Relaxed crystal structures

CaMgAu2 (Fm-3m), relaxed in r2SCAN:
{"group": "Fm-3m", "cell": {"a": 6.92}, "sites": [["Ca", "4a", 0, 0, 0], ["Mg", "4b", 0.5, 0.5, 0.5], ["Au", "8c", 0.25, 0.25, 0.25]]}

CaMgAu2 (P21/m), relaxed in r2SCAN:
{"group": "P2_1/m", "cell": {"a": 5.339, "b": 4.669, "c": 7.08, "beta": 99.65}, "sites": [["Ca", "2e", 0.2114, 0.25, 0.2297], ["Mg", "2e", 0.2899, 0.25, 0.72], ["Au", "2e", 0.6648, 0.25, 0.044], ["Au", "2e", 0.7982, 0.25, 0.4855]]}

MgAu2In (Fm-3m), relaxed in r2SCAN:
{"group": "Fm-3m", "cell": {"a": 6.683}, "sites": [["In", "4a", 0, 0, 0], ["Mg", "4b", 0.5, 0.5, 0.5], ["Au", "8c", 0.25, 0.25, 0.25]]}

GdYMg2Au4 (P4/mmm), relaxed in r2SCAN:
{"group": "P4/mmm", "cell": {"a": 4.899, "c": 6.912}, "sites": [["Y", "1a", 0, 0, 0], ["Gd", "1d", 0.5, 0.5, 0.5], ["Mg", "1c", 0.5, 0.5, 0], ["Mg", "1b", 0, 0, 0.5], ["Au", "4i", 0, 0.5, 0.2469]]}

CaGdMg2Au4 (P4/mmm), relaxed in r2SCAN:
{"group": "P4/mmm", "cell": {"a": 4.909, "c": 6.939}, "sites": [["Ca", "1a", 0, 0, 0], ["Gd", "1d", 0.5, 0.5, 0.5], ["Mg", "1c", 0.5, 0.5, 0], ["Mg", "1b", 0, 0, 0.5], ["Au", "4i", 0, 0.5, 0.2529]]}

CaMgAgAu (F-43m), relaxed in r2SCAN:
{"group": "F-43m", "cell": {"a": 6.957}, "sites": [["Ca", "4a", 0, 0, 0], ["Mg", "4b", 0.5, 0.5, 0.5], ["Au", "4c", 0.25, 0.25, 0.25], ["Ag", "4d", 0.75, 0.75, 0.75]]}
